Relaxed crystal structures

CsZnScS3 (Cmcm), relaxed in r2SCAN+rVV10:
{"group": "Cmcm", "cell": {"a": 3.83, "b": 15.292, "c": 10.072}, "sites": [["Cs", "4c", 0, 0.2592, 0.25], ["Zn", "4c", 0, 0.5393, 0.25], ["Sc", "4a", 0, 0, 0], ["S", "4c", 0, 0.9487, 0.25], ["S", "8f", 0, 0.3889, 0.5509]]}

CsYHgSe3 (Cmcm), relaxed in r2SCAN+rVV10:
{"group": "Cmcm", "cell": {"a": 4.237, "b": 15.834, "c": 11.046}, "sites": [["Cs", "4c", 0, 0.2563, 0.25], ["Hg", "4c", 0, 0.5491, 0.25], ["Y", "4a", 0, 0, 0], ["Se", "4c", 0, 0.9402, 0.25], ["Se", "8f", 0, 0.3777, 0.5402]]}

CsHgScSe3 (Cmcm), relaxed in r2SCAN+rVV10:
{"group": "Cmcm", "cell": {"a": 4.078, "b": 15.927, "c": 10.741}, "sites": [["Cs", "4c", 0, 0.255, 0.25], ["Hg", "4c", 0, 0.552, 0.25], ["Sc", "4a", 0, 0, 0], ["Se", "4c", 0, 0.9416, 0.25], ["Se", "8f", 0, 0.3838, 0.5309]]}

RbHgScSe3 (Cmcm), relaxed in r2SCAN+rVV10:
{"group": "Cmcm", "cell": {"a": 4.063, "b": 15.187, "c": 10.712}, "sites": [["Rb", "4c", 0, 0.2545, 0.25], ["Hg", "4c", 0, 0.553, 0.25], ["Sc", "4a", 0, 0, 0], ["Se", "4c", 0, 0.9368, 0.25], ["Se", "8f", 0, 0.3778, 0.5318]]}

KHgScSe3 (Cmcm), relaxed in r2SCAN+rVV10:
{"group": "Cmcm", "cell": {"a": 4.045, "b": 14.61, "c": 10.698}, "sites": [["K", "4c", 0, 0.2534, 0.25], ["Hg", "4c", 0, 0.5526, 0.25], ["Sc", "4a", 0, 0, 0], ["Se", "4c", 0, 0.9315, 0.25], ["Se", "8f", 0, 0.3729, 0.5333]]}

RbHgScSe3 (C2/m), relaxed in r2SCAN+rVV10:
{"group": "C2/m", "cell": {"a": 16.826, "b": 4.062, "c": 11.194, "beta": 105.41}, "sites": [["Rb", "4i", -0.0208, 0, 0.7922], ["Hg", "4i", 0.3156, 0, 0.4425], ["Sc", "4i", 0.2388, 0, 0.852], ["Se", "4i", 0.8375, 0, 0.9668], ["Se", "4i", 0.6299, 0, 0.7433], ["Se", "4i", 0.3208, 0, 0.6689]]}
